Relaxed point defects in B2BiSe4 (P4/nnc)

Each is one defect in a periodic cell, named by the atoms that it adds and removes. Nearby atoms may have rearranged, and its site needn't be the most stable one. Unless it was free, the lattice is the bulk crystal's, which may come from another functional.

Bi in place of one Se atom (B16Bi9Se31, charge +4, atomic moments summing to 0.7 μB), relaxed in r2SCAN+rVV10:
56
Lattice="7.5148 7.5148 0 -7.5148 7.5148 0 0 0 11.0289" pbc="T T T"
B -0.103 3.715 0.023
B 3.773 7.553 0.017
Bi -4.129 10.711 0.414
Se -1.235 2.714 1.417
Se 1.09 4.747 1.392
Se -2.74 6.383 1.411
Se 4.845 6.402 1.4
Se 2.743 8.678 1.406
Se -1.128 10.195 1.378
Se 1.1 12.316 1.372
Bi 7.4 7.484 1.561
Bi 0.069 7.583 1.564
B -0.036 3.666 2.815
B 3.76 7.526 2.801
B -0.008 11.299 2.793
B -3.5 7.256 3.047
Bi 3.71 3.813 4.007
Bi 3.767 11.178 3.997
Se -4.934 6.503 4.123
Se 2.61 6.458 4.148
Se 1.013 10.107 4.128
Se 1.058 2.554 4.153
Se -1.037 4.839 4.171
Se -2.56 8.523 4.181
Se 4.906 8.547 4.175
Se -1.056 12.42 4.159
B 0.034 3.719 5.54
B -0.02 11.241 5.518
B 3.755 7.497 5.551
B -3.836 7.571 5.554
Se 1.069 4.921 6.892
Se -2.695 6.501 6.902
Se 4.92 6.454 6.901
Se 2.6 8.52 6.918
Se -5.015 8.58 6.91
Se -1.05 10.078 6.888
Se 1.035 12.379 6.887
Se -0.999 2.616 6.951
Bi 3.736 11.25 7.093
Bi -3.739 11.265 7.112
B 0.01 3.833 8.247
B -3.896 7.502 8.232
B -0.006 11.228 8.247
B 3.772 7.491 8.262
Bi 7.357 7.413 9.494
Bi 0.127 7.512 9.483
Se 4.815 8.654 9.648
Se 1.165 10.242 9.647
Se -1.198 12.244 9.642
Se 1.093 2.631 9.74
Se -1.139 4.796 9.659
Se -4.804 6.265 9.651
Se 2.727 6.373 9.694
Se -2.746 8.591 9.679
B -3.534 7.168 10.8
B 0.006 11.257 11.017

B in place of one Bi atom (B17Bi7Se32, charge -2), loosely relaxed in r2SCAN+rVV10:
56
Lattice="7.5148 7.5148 0 -7.5148 7.5148 0 0 0 11.0289" pbc="T T T"
B -0.019 3.798 0.068
B -3.774 7.544 0.068
B -0.608 14.236 0.877
Se 0.649 12.718 1.205
Se 4.981 6.417 1.291
Se -1.221 10.249 1.343
Se 1.164 4.867 1.413
Se -2.687 6.388 1.405
Se -4.822 8.629 1.429
Se 2.792 8.637 1.387
Se -1.146 2.814 1.452
Bi 0.014 7.531 1.56
B -0.146 11.424 2.659
B -0.016 3.829 2.777
B -3.752 7.543 2.757
B 3.907 7.575 2.762
Bi -3.645 3.827 3.943
Se 1.084 10.299 3.917
Bi -3.783 11.204 3.951
Se 2.739 6.496 4.091
Se 5.027 8.575 4.147
Se 1.016 2.641 4.152
Se -0.977 4.995 4.23
Se -4.875 6.473 4.162
Se -2.584 8.541 4.159
Se -1.11 12.433 4.163
B 0.029 11.245 5.418
B -3.738 7.508 5.543
B 3.85 7.53 5.493
B 0.058 3.792 5.563
Se -0.933 9.962 6.74
Se 1.042 12.343 6.847
Se -0.98 2.659 6.941
Se 1.143 4.903 6.932
Se -2.618 6.461 6.934
Se 4.953 6.481 6.885
Se -4.903 8.531 6.927
Se 2.649 8.543 6.854
Bi -3.69 11.194 7.037
Bi 3.766 11.261 7.063
B 0.006 11.11 8.18
B 0.067 3.796 8.345
B -3.78 7.477 8.328
B 3.788 7.51 8.251
Se -1.299 12.054 9.417
Bi -0.003 7.518 9.512
Se 2.751 6.376 9.648
Se 4.784 8.696 9.635
Se 1.182 2.803 9.731
Se -1.145 4.817 9.678
Se -4.805 6.365 9.719
Se -2.717 8.639 9.67
Se 1.154 10.211 9.663
Bi 7.377 7.459 9.804
B -0.178 11.234 10.888
B 3.8 7.526 11.006

B in place of one Bi atom (B17Bi7Se32, charge -1, atomic moments summing to 0.5 μB), loosely relaxed in r2SCAN+rVV10:
56
Lattice="7.5148 7.5148 0 -7.5148 7.5148 0 0 0 11.0289" pbc="T T T"
B -0.048 3.752 0.077
B -3.768 7.555 0.07
B -0.557 14.271 0.892
Se 0.71 12.71 1.247
Se 4.991 6.402 1.275
Se 1.153 4.82 1.398
Se -2.682 6.389 1.401
Se -4.843 8.605 1.434
Se 2.805 8.628 1.372
Se -1.207 10.264 1.354
Se -1.146 2.749 1.454
Bi 0.016 7.503 1.585
B 3.919 7.564 2.746
B -0.149 11.43 2.688
B -0.008 3.777 2.779
B -3.752 7.532 2.763
Bi -3.648 3.831 3.928
Se 1.067 10.316 3.95
Bi -3.79 11.186 3.956
Se 2.742 6.494 4.069
Se 5.036 8.563 4.129
Se 1.028 2.602 4.159
Se -0.975 4.952 4.215
Se -4.868 6.467 4.169
Se -2.582 8.547 4.16
Se -1.128 12.457 4.166
B 0.019 11.295 5.436
B -3.728 7.509 5.545
B 3.844 7.533 5.475
B 0.049 3.753 5.558
Se 2.641 8.54 6.841
Se -0.945 10.047 6.784
Se -1.019 2.631 6.927
Se 1.119 4.85 6.948
Se -2.596 6.471 6.933
Se 4.938 6.477 6.87
Se -4.891 8.537 6.926
Se 1.046 12.405 6.851
Bi -3.713 11.202 7.037
Bi -3.743 3.756 7.068
B 3.779 7.51 8.238
B 0.008 11.22 8.197
B 0.029 3.742 8.337
B -3.761 7.49 8.32
Bi -0.018 7.518 9.503
Se -1.279 12.196 9.479
Se 2.748 6.381 9.642
Bi 7.41 7.431 9.649
Se 4.806 8.686 9.616
Se 1.095 2.672 9.738
Se -1.134 4.812 9.681
Se -4.796 6.378 9.711
Se -2.713 8.658 9.675
Se 1.133 10.278 9.671
B -0.155 11.294 10.938
B 3.813 7.528 10.987

B in place of one Bi atom (B17Bi7Se32, charge +1, atomic moments summing to 0.7 μB), loosely relaxed in r2SCAN+rVV10:
56
Lattice="7.5148 7.5148 0 -7.5148 7.5148 0 0 0 11.0289" pbc="T T T"
B 3.761 7.516 0.064
B -0.031 11.259 0.064
B 0.627 1.014 0.655
Se -0.763 2.32 1.345
Se -5.001 8.644 1.276
Se 1.209 4.747 1.378
Se -2.832 6.38 1.375
Se 4.808 6.402 1.423
Se 2.679 8.654 1.42
Se -1.189 10.201 1.421
Se 1 12.389 1.416
Bi -0.023 7.524 1.603
B 0.164 3.619 2.754
B -3.829 7.384 2.843
B 3.75 7.496 2.776
B -0.042 11.286 2.78
Bi 3.778 3.812 3.991
Se -1.038 4.721 4.018
Bi 3.685 11.195 3.973
Se -2.706 8.521 4.098
Se 1.144 2.559 4.199
Se -5.008 6.454 4.177
Se 2.613 6.478 4.184
Se 4.893 8.556 4.157
Se 0.978 10.109 4.169
Se -1.038 12.44 4.189
B 0.006 3.706 5.493
B -3.832 7.514 5.52
B 3.756 7.536 5.554
B -0.033 11.267 5.557
Se 0.975 4.937 6.848
Se -1.034 2.591 6.892
Se -2.638 6.478 6.858
Se 4.913 6.494 6.927
Se 2.607 8.55 6.945
Se -4.93 8.561 6.91
Se -1.089 10.149 6.941
Se 1.04 12.389 6.926
Bi 3.752 3.797 7.081
Bi 3.759 11.257 7.073
B -0.013 3.774 8.241
B -3.783 7.491 8.254
B 3.771 7.516 8.323
B -0.027 11.285 8.32
Se 1.291 2.779 9.533
Bi -0.026 7.511 9.516
Bi -7.446 7.575 9.491
Se -4.829 6.327 9.63
Se -1.131 4.7 9.733
Se 2.73 6.374 9.697
Se -2.758 8.623 9.664
Se 4.794 8.668 9.707
Se 1.099 10.217 9.697
Se -1.141 12.341 9.712
B 0.148 3.714 10.991
B -3.845 7.485 10.997

B in place of one Se atom (B17Bi8Se31, charge +1), loosely relaxed in r2SCAN+rVV10:
56
Lattice="7.5148 7.5148 0 -7.5148 7.5148 0 0 0 11.0289" pbc="T T T"
Se -1.203 2.769 1.384
Se 1.135 4.798 1.371
Se -2.73 6.289 1.385
Se 4.867 6.459 1.366
B -4.188 7.792 1.383
Se 2.712 8.686 1.378
Se -1.182 10.247 1.386
Se 1.076 12.358 1.365
Bi 0.057 7.556 1.55
Bi 7.414 7.557 1.51
B -0.025 3.784 2.762
B 3.767 7.56 2.77
B -0.042 11.306 2.76
B -3.869 7.507 2.926
Bi -3.771 3.786 3.986
Bi 3.715 3.761 3.98
Se 1.019 2.609 4.11
Se 2.624 6.499 4.119
Se 4.897 8.598 4.14
Se 1.014 10.157 4.122
Se -1.048 4.917 4.161
Se -4.996 6.476 4.236
Se -2.664 8.547 4.156
Se -1.075 12.431 4.156
B 0.002 3.75 5.51
B 3.752 7.541 5.516
B -0.023 11.279 5.516
B -3.794 7.52 5.566
Se -1.036 2.615 6.896
Se 1.049 4.888 6.888
Se -2.608 6.483 6.886
Se 4.899 6.497 6.882
Se -4.938 8.574 6.913
Se 2.591 8.56 6.892
Se -1.046 10.121 6.889
Se 1.03 12.415 6.889
Bi -3.753 3.757 7.064
Bi 3.751 3.762 7.077
B -3.782 7.501 8.238
B 0.006 3.759 8.277
B 3.744 7.524 8.259
B -0.022 11.285 8.268
Bi 7.472 7.542 9.435
Bi -0.001 7.528 9.499
Se -1.145 4.81 9.638
Se -4.848 6.32 9.58
Se -2.783 8.657 9.64
Se 4.773 8.701 9.629
Se -1.19 12.314 9.637
Se 1.132 2.711 9.677
Se 2.716 6.391 9.665
Se 1.122 10.261 9.656
B -3.846 7.475 10.881
B -0.027 3.769 11.026
B 3.755 7.572 11.001
B -0.049 11.286 11.022

B in place of one Se atom (B17Bi8Se31, charge -1), loosely relaxed in r2SCAN+rVV10:
56
Lattice="7.5148 7.5148 0 -7.5148 7.5148 0 0 0 11.0289" pbc="T T T"
B -0.005 3.73 0.007
B 3.672 7.452 0.04
B -0.014 11.231 0.001
Se -1.054 2.623 1.385
Se 1.135 4.799 1.366
Se -2.927 6.329 1.362
Se 4.658 6.322 1.403
B -4.643 7.942 1.355
Se 2.588 8.611 1.387
Se -1.183 10.231 1.389
Se 1.202 12.193 1.37
Bi -7.069 7.439 1.549
Bi -0.093 7.481 1.536
B 0 3.746 2.742
B 3.661 7.467 2.755
B -3.859 7.637 2.788
B -0.008 11.251 2.76
Bi -3.772 3.777 3.964
Bi 3.754 3.811 3.954
Se 1.058 2.635 4.138
Se -1.062 4.882 4.122
Se -2.607 8.617 4.093
Se 4.835 8.558 4.1
Se -1.02 12.441 4.125
Se -4.901 6.532 4.221
Se 2.531 6.497 4.203
Se 1.019 10.114 4.155
B -0.006 3.763 5.51
B -3.708 7.585 5.514
B 3.714 7.568 5.522
B -0.01 11.287 5.509
Se -1.036 2.614 6.891
Se 1.018 4.919 6.887
Se -2.55 6.544 6.87
Se 4.887 6.547 6.892
Se -4.859 8.632 6.875
Se 2.599 8.617 6.925
Se -1.071 10.166 6.888
Se 1.038 12.417 6.888
Bi -3.736 3.793 7.069
Bi 3.763 3.823 7.08
B -3.717 7.58 8.231
B -0.003 3.763 8.278
B 3.732 7.544 8.299
B -0.012 11.29 8.275
Se -4.8 6.433 9.547
Bi -7.493 7.52 9.531
Bi -0.062 7.496 9.458
Se 1.162 2.729 9.645
Se 2.653 6.366 9.624
Se 1.117 10.207 9.632
Se -1.176 4.762 9.662
Se 4.748 8.631 9.724
Se -2.728 8.723 9.651
Se -1.133 12.321 9.679
B -3.878 7.634 10.963

B in place of one Se atom (B17Bi8Se31, charge -3), loosely relaxed in r2SCAN+rVV10:
56
Lattice="7.5148 7.5148 0 -7.5148 7.5148 0 0 0 11.0289" pbc="T T T"
B 3.756 7.471 0.046
B 0.026 11.216 0.034
B -3.889 7.631 0.087
Se -1.226 2.826 1.36
Se 1.15 4.791 1.358
Se 4.751 6.319 1.391
Se -2.733 6.394 1.363
B -4.741 8.238 1.371
Se 2.73 8.651 1.387
Se -1.185 10.197 1.38
Se 1.201 12.158 1.403
Bi -0.096 7.447 1.524
Bi -6.922 7.788 1.611
B -0.053 3.8 2.724
B 3.752 7.469 2.735
B -3.876 7.6 2.654
B 0.004 11.206 2.748
Bi -3.788 11.201 3.869
Bi 3.72 11.281 3.931
Se 1.004 2.634 4.099
Se -1.071 4.93 4.135
Se 4.908 8.534 4.118
Se -2.618 8.585 4.114
Se -1.052 12.365 4.122
Se -4.876 6.471 4.178
Se 2.591 6.484 4.158
Se 1.014 10.064 4.166
B -0.018 3.784 5.493
B -3.724 7.538 5.499
B 3.759 7.526 5.503
B -0.025 11.239 5.511
Se -1.042 2.638 6.879
Se 1.035 4.921 6.867
Se -2.571 6.508 6.883
Se 4.906 6.482 6.885
Se -4.882 8.564 6.886
Se 2.636 8.57 6.909
Se -1.062 10.14 6.921
Se 1.025 12.398 6.873
Bi 3.743 3.748 7.027
Bi -3.752 3.789 7.031
B -0.008 3.791 8.264
B -3.726 7.54 8.279
B 3.772 7.508 8.293
B -0.001 11.291 8.294
Bi -0.065 7.534 9.488
Se 1.13 2.761 9.644
Se -1.182 4.813 9.628
Se -4.792 6.408 9.62
Se 2.698 6.374 9.647
Bi -7.418 7.539 9.609
Se 1.151 10.21 9.635
Se 4.806 8.621 9.682
Se -2.724 8.704 9.653
Se -1.095 12.327 9.705
B -0.047 3.788 11.028

B in place of one Se atom (B17Bi8Se31, charge -2, atomic moments summing to 0.5 μB), relaxed in r2SCAN+rVV10:
56
Lattice="7.5148 7.5148 0 -7.5148 7.5148 0 0 0 11.0289" pbc="T T T"
B 3.728 7.47 0.046
B 0.015 11.262 0.023
B -3.882 7.582 0.053
Se -1.111 2.714 1.362
Se 1.164 4.799 1.367
Se 4.698 6.302 1.391
Se -2.718 6.357 1.363
B -4.768 8.132 1.362
Se 2.709 8.668 1.383
Se -1.168 10.24 1.387
Se 1.197 12.238 1.39
Bi -0.068 7.492 1.552
Bi -7.06 7.661 1.582
B -0.006 3.774 2.731
B 3.727 7.475 2.735
B -3.868 7.573 2.671
B 0.008 11.265 2.755
Bi 3.754 3.775 3.93
Bi 3.751 11.264 3.936
Se 1.035 2.624 4.118
Se -1.055 4.903 4.125
Se 4.905 8.527 4.114
Se -2.659 8.589 4.081
Se -1.03 12.425 4.13
Se -4.888 6.46 4.177
Se 2.563 6.51 4.167
Se 1.027 10.114 4.153
B -0.007 3.766 5.499
B -3.736 7.534 5.494
B 3.75 7.538 5.506
B -0.01 11.276 5.511
Se -1.034 2.623 6.885
Se 1.029 4.921 6.869
Se -2.558 6.531 6.877
Se 4.894 6.495 6.892
Se -4.892 8.558 6.882
Se 2.634 8.591 6.908
Se -1.053 10.151 6.9
Se 1.039 12.415 6.885
Bi 3.747 3.768 7.046
Bi -3.736 3.793 7.058
B 0.007 3.776 8.267
B -3.734 7.536 8.272
B 3.756 7.524 8.295
B -0.002 11.295 8.285
Bi -0.069 7.535 9.471
Se 1.163 2.75 9.64
Se -1.16 4.791 9.642
Se -4.783 6.369 9.604
Se 2.667 6.392 9.638
Bi -7.446 7.526 9.569
Se 1.135 10.224 9.646
Se 4.802 8.614 9.693
Se -2.762 8.705 9.673
Se -1.116 12.333 9.684
B 0.002 3.77 11.026

B in place of one Se atom (B17Bi8Se31, charge +2, atomic moments summing to 0.7 μB), loosely relaxed in r2SCAN+rVV10:
56
Lattice="7.5148 7.5148 0 -7.5148 7.5148 0 0 0 11.0289" pbc="T T T"
B -0.029 3.748 0.003
Se -2.43 5.884 1.332
Se 1.086 12.328 1.34
Se -1.165 2.722 1.402
Se 1.159 4.772 1.367
Se 4.84 6.47 1.368
B -3.731 7.343 1.4
Se 2.708 8.718 1.38
Se -1.181 10.226 1.386
Bi 7.394 7.509 1.525
Bi 0.075 7.54 1.618
B -0.035 11.298 2.746
B -0.01 3.784 2.769
B 3.756 7.591 2.767
B -3.923 7.56 2.995
Bi 3.704 3.859 3.945
Bi 3.745 11.282 3.961
Se 1.035 2.646 4.143
Se 2.61 6.533 4.123
Se 4.887 8.633 4.14
Se 1.021 10.159 4.117
Se -1.069 12.436 4.133
Se -1.048 4.931 4.154
Se -5.057 6.541 4.229
Se -2.713 8.587 4.16
B -0.003 3.777 5.529
B 3.735 7.582 5.522
B -0.029 11.286 5.499
B -3.848 7.571 5.583
Se -1.053 2.637 6.89
Se 1.031 4.925 6.908
Se -2.65 6.532 6.885
Se 4.884 6.536 6.88
Se -4.983 8.63 6.921
Se 2.564 8.587 6.891
Se -1.069 10.134 6.863
Se 1.007 12.425 6.883
Bi 3.757 3.809 7.07
Bi 3.722 11.305 7.069
B -3.823 7.555 8.23
B 0.01 3.757 8.262
B 3.725 7.557 8.254
B -0.044 11.279 8.253
Bi 7.398 7.544 9.444
Se -4.868 6.366 9.585
Bi 0.014 7.509 9.552
Se -2.815 8.703 9.648
Se 4.763 8.727 9.629
Se 1.107 10.237 9.625
Se -1.207 12.294 9.638
Se 1.12 2.704 9.67
Se -1.163 4.782 9.651
Se 2.703 6.418 9.666
B -3.867 7.525 10.826
B 3.741 7.6 11.007
B -0.052 11.258 11.009

Se in place of one Bi atom (B16Bi7Se33, charge +1), loosely relaxed in r2SCAN+rVV10:
56
Lattice="7.5148 7.5148 0 -7.5148 7.5148 0 0 0 11.0289" pbc="T T T"
B 0.035 3.695 0.004
B -3.823 7.462 0.003
B 3.792 7.571 0.005
B -0.056 11.318 -0.001
Se 7.505 7.513 1.281
Se -1.052 2.568 1.377
Se 1.147 4.759 1.382
Se -2.758 6.353 1.383
Se 4.938 6.483 1.352
Se -4.962 8.538 1.363
Se 2.735 8.669 1.395
Se -1.172 10.274 1.394
Se 1.031 12.464 1.354
Bi -0.01 7.52 1.585
B 0.047 3.677 2.764
B -3.86 7.441 2.764
B 3.836 7.562 2.765
B -0.072 11.377 2.761
Bi 3.744 3.756 3.965
Bi 3.751 11.27 3.958
Se -1.023 4.821 4.123
Se 2.683 6.502 4.122
Se -2.702 8.522 4.098
Se 1.002 10.217 4.102
Se 1.071 2.56 4.162
Se -4.977 6.439 4.173
Se 4.959 8.583 4.156
Se -1.088 12.482 4.171
B 0.026 3.71 5.519
B -3.813 7.497 5.515
B 3.795 7.551 5.518
B -0.035 11.317 5.511
Se -1.037 2.596 6.914
Se 1.038 4.888 6.891
Se -2.632 6.486 6.885
Se 4.916 6.487 6.911
Se -4.933 8.553 6.917
Se 2.606 8.55 6.897
Se -1.041 10.14 6.887
Se 1.033 12.433 6.903
Bi 3.756 3.755 7.066
Bi 3.756 11.266 7.076
B 0.008 3.755 8.282
B -3.781 7.494 8.278
B 3.753 7.524 8.281
B -0.022 11.291 8.274
Bi 7.491 7.523 9.251
Bi -0.015 7.521 9.527
Se 1.173 2.684 9.632
Se -4.852 6.34 9.64
Se 4.812 8.697 9.637
Se -1.194 12.337 9.637
Se -1.132 4.757 9.693
Se 2.729 6.408 9.696
Se -2.765 8.625 9.689
Se 1.117 10.274 9.673

Se in place of one Bi atom (B16Bi7Se33, charge -1), relaxed in r2SCAN+rVV10:
56
Lattice="7.5148 7.5148 0 -7.5148 7.5148 0 0 0 11.0289" pbc="T T T"
B -3.833 7.506 0.003
B -0.142 3.849 0.058
B 0.127 11.181 0.056
Se 7.462 7.5 1.219
Se 4.986 6.462 1.32
Se -5.024 8.546 1.339
Se -1.388 3.059 1.428
Se 1.138 4.824 1.37
Se -2.778 6.41 1.388
Se 2.751 8.613 1.38
Se -1.142 10.211 1.385
Se 1.383 11.982 1.418
Bi -0.024 7.51 1.549
B -0.109 3.888 2.748
B -3.906 7.485 2.741
B 3.878 7.534 2.732
B 0.1 11.168 2.748
Bi -3.754 11.269 3.937
Bi 3.747 11.281 3.953
Se 0.982 2.689 4.091
Se 2.714 6.492 4.099
Se -2.736 8.534 4.099
Se 4.981 8.576 4.13
Se -0.995 12.36 4.102
Se -1.072 5.008 4.214
Se -5.004 6.449 4.151
Se 1.055 10.039 4.208
B -0.005 3.804 5.509
B -3.846 7.501 5.506
B 3.834 7.527 5.496
B -0.01 11.233 5.514
Se -1.036 2.645 6.891
Se 1.055 4.911 6.905
Se -2.662 6.498 6.879
Se 4.949 6.467 6.897
Se 2.645 8.528 6.871
Se -4.96 8.561 6.904
Se -1.067 10.124 6.907
Se 1.03 12.389 6.893
Bi 3.749 3.751 7.069
Bi 3.755 11.264 7.057
B -0.014 3.786 8.29
B -3.803 7.514 8.276
B 3.778 7.506 8.264
B 0.005 11.25 8.288
Bi -0.023 7.527 9.475
Se -1.197 4.848 9.612
Se -4.817 6.339 9.647
Bi 7.492 7.512 9.552
Se 4.774 8.698 9.636
Se 1.183 10.178 9.607
Se 1.064 2.762 9.718
Se 2.736 6.372 9.657
Se -2.771 8.657 9.669
Se -1.073 12.268 9.719
B 3.797 7.526 11.015

Se in place of one Bi atom (B16Bi7Se33, charge -3), loosely relaxed in r2SCAN+rVV10:
56
Lattice="7.5148 7.5148 0 -7.5148 7.5148 0 0 0 11.0289" pbc="T T T"
B -0.166 3.836 0.043
B 3.675 7.359 0.036
B -3.691 7.681 0.041
B 0.145 11.202 0.042
Se -7.509 7.512 1.107
Se -1.402 2.985 1.403
Se 1.081 4.808 1.379
Se 4.543 6.13 1.397
Se -2.712 6.43 1.371
Se 2.695 8.597 1.369
Se -4.546 8.913 1.411
Se -1.103 10.23 1.374
Se 1.38 12.049 1.411
Bi -0.011 7.519 1.554
B -0.152 3.843 2.727
B 3.67 7.37 2.72
B -3.687 7.65 2.725
B 0.122 11.193 2.727
Bi -3.76 11.255 3.917
Bi 3.741 11.261 3.932
Se 0.957 2.652 4.08
Se -4.88 6.541 4.075
Se 4.856 8.481 4.072
Se -0.992 12.384 4.09
Se -1.092 4.973 4.201
Se 2.537 6.435 4.192
Se -2.555 8.577 4.193
Se 1.052 10.058 4.195
B -0.019 3.776 5.501
B -3.754 7.513 5.502
B 3.731 7.504 5.496
B -0.009 11.253 5.501
Se -1.044 2.639 6.904
Se 1.042 4.906 6.876
Se -2.623 6.462 6.884
Se 4.882 6.482 6.894
Se -4.901 8.538 6.9
Se 2.603 8.553 6.889
Se -1.057 10.134 6.891
Se 1.029 12.405 6.886
Bi 3.744 3.757 7.058
Bi 3.743 11.265 7.053
B -0.014 3.806 8.294
B -3.732 7.517 8.294
B 3.711 7.502 8.29
B -0.001 11.246 8.29
Bi -0.009 7.518 9.439
Se -1.229 4.853 9.605
Se 2.647 6.299 9.598
Se -2.675 8.732 9.601
Se 1.203 10.184 9.6
Bi -0.002 0.008 9.691
Se 1.065 2.815 9.708
Se -4.728 6.45 9.719
Se 4.705 8.58 9.708
Se -1.084 12.232 9.708

Se in place of one Bi atom (B16Bi7Se33, charge -2, atomic moments summing to 0.7 μB), loosely relaxed in r2SCAN+rVV10:
56
Lattice="7.5148 7.5148 0 -7.5148 7.5148 0 0 0 11.0289" pbc="T T T"
B 3.729 7.422 0.019
B -3.748 7.614 0.031
B -0.157 3.837 0.052
B 0.134 11.201 0.055
Se 7.507 7.51 1.115
Se -1.398 3.022 1.417
Se 1.116 4.809 1.373
Se 4.734 6.269 1.371
Se -2.742 6.412 1.377
Se 2.725 8.611 1.371
Se -4.747 8.76 1.391
Se -1.133 10.232 1.382
Se 1.38 12.02 1.421
Bi -0.009 7.523 1.544
B -0.131 3.863 2.736
B 3.755 7.437 2.726
B -3.77 7.579 2.737
B 0.106 11.187 2.741
Bi -3.76 11.263 3.931
Bi 3.74 11.262 3.943
Se 0.972 2.669 4.082
Se -4.926 6.503 4.108
Se 4.903 8.517 4.097
Se -1.002 12.372 4.1
Se -1.081 4.989 4.208
Se 2.601 6.457 4.152
Se -2.62 8.56 4.161
Se 1.046 10.048 4.203
B -0.012 3.784 5.502
B -3.784 7.506 5.506
B 3.766 7.51 5.496
B -0.013 11.245 5.509
Se -1.041 2.636 6.894
Se 1.05 4.903 6.886
Se -2.633 6.478 6.89
Se 4.902 6.47 6.894
Se 2.615 8.537 6.886
Se -4.916 8.55 6.902
Se -1.067 10.137 6.903
Se 1.029 12.399 6.889
Bi 3.748 3.758 7.059
Bi 3.749 11.26 7.056
B -0.016 3.793 8.286
B -3.759 7.518 8.289
B 3.738 7.497 8.28
B 0.002 11.257 8.291
Bi -0.012 7.518 9.451
Se -1.216 4.839 9.607
Se 2.686 6.322 9.624
Bi 7.497 7.518 9.578
Se -2.718 8.709 9.63
Se 1.192 10.194 9.608
Se 1.058 2.778 9.709
Se -4.773 6.417 9.697
Se 4.741 8.62 9.679
Se -1.073 12.267 9.715

Se in place of one B atom (B15Bi8Se33, charge +1), loosely relaxed in r2SCAN+rVV10:
56
Lattice="7.5148 7.5148 0 -7.5148 7.5148 0 0 0 11.0289" pbc="T T T"
B -0.004 11.267 0.032
Se -2.541 6.163 0.91
Se -4.799 8.78 1.072
Se 1.155 4.79 1.349
Se -1.157 2.731 1.357
Se 4.814 6.395 1.376
Se 2.717 8.666 1.376
Se -1.153 10.234 1.41
Se 1.15 12.316 1.398
Bi 0.045 7.519 1.487
Bi 7.464 7.529 1.523
B -0.008 3.774 2.732
Se -3.759 7.355 2.765
B 3.754 7.525 2.755
B -0.002 11.28 2.778
Bi 3.739 3.812 3.99
Bi 3.725 11.229 4.028
Se 1.042 2.626 4.103
Se -1.058 4.906 4.118
Se 2.609 6.483 4.135
Se 4.889 8.584 4.126
Se 1.02 10.114 4.157
Se -1.043 12.415 4.168
Se -2.523 8.631 4.475
Se -5.188 6.429 4.572
B -0.003 3.756 5.481
B 3.756 7.531 5.519
B -0.005 11.264 5.541
B -3.831 7.531 5.666
Se 1.049 4.901 6.85
Se -1.025 2.601 6.863
Se -2.627 6.455 6.938
Se 4.928 6.508 6.88
Se 2.597 8.541 6.902
Se -1.048 10.14 6.918
Se 1.042 12.379 6.93
Se -4.949 8.629 6.993
Bi 3.753 3.817 7.092
Bi 3.768 11.233 7.13
B 0.029 3.742 8.214
B -3.768 7.528 8.278
B 3.764 7.51 8.269
B -0.008 11.266 8.327
Bi 0.049 7.529 9.432
Bi 7.481 7.517 9.436
Se 1.157 2.717 9.635
Se -1.111 4.782 9.595
Se -4.842 6.367 9.603
Se -2.667 8.691 9.58
Se 4.788 8.671 9.647
Se 2.733 6.364 9.655
Se 1.151 10.234 9.679
Se -1.158 12.305 9.687
B -3.704 7.498 10.886
B 0.003 3.753 11
B 3.76 7.53 11.021

Se in place of one B atom (B15Bi8Se33, charge +3), loosely relaxed in r2SCAN+rVV10:
56
Lattice="7.5148 7.5148 0 -7.5148 7.5148 0 0 0 11.0289" pbc="T T T"
B -0.019 3.747 0.041
Se -2.551 6.221 0.939
Se -4.796 8.794 1.123
Se -1.172 2.732 1.41
Se 1.16 4.784 1.389
Se 4.828 6.398 1.36
Se 2.735 8.677 1.363
Se -1.14 10.233 1.353
Se 1.149 12.323 1.359
Bi 0.107 7.549 1.549
Bi 7.435 7.515 1.467
B 3.777 7.531 2.746
B 0.007 11.273 2.73
B -0.008 3.776 2.777
Se -3.836 7.313 2.763
Bi 3.72 3.847 3.977
Se 2.64 6.478 4.126
Se 4.919 8.578 4.125
Se 1.028 10.082 4.099
Bi 3.761 11.2 4.084
Se -1.036 12.403 4.126
Se 1.052 2.653 4.165
Se -1.057 4.92 4.151
Se -2.619 8.551 4.416
Se -5.263 6.366 4.594
B 0.021 3.805 5.528
B 3.78 7.527 5.516
B 0.013 11.23 5.466
B -3.876 7.47 5.683
Se 1.08 12.346 6.828
Se -1.003 2.653 6.914
Se 1.064 4.958 6.901
Se -2.632 6.44 6.938
Se 4.944 6.499 6.875
Se 2.607 8.531 6.885
Se -1.038 10.121 6.88
Se -4.959 8.61 6.994
Bi 3.781 3.834 7.064
Bi 3.776 11.184 7.219
B 0.05 3.814 8.252
B -3.763 7.521 8.279
B 3.767 7.502 8.257
B -0.054 11.282 8.292
Bi 7.455 7.534 9.378
Bi 0.078 7.508 9.488
Se -4.84 6.371 9.611
Se 2.742 6.355 9.646
Se -2.662 8.698 9.571
Se 4.793 8.673 9.633
Se 1.145 10.26 9.607
Se -1.167 12.327 9.646
Se 1.126 2.713 9.675
Se -1.143 4.788 9.69
B -3.724 7.535 10.874
B 3.764 7.526 11.004
B 0.001 11.282 11.013
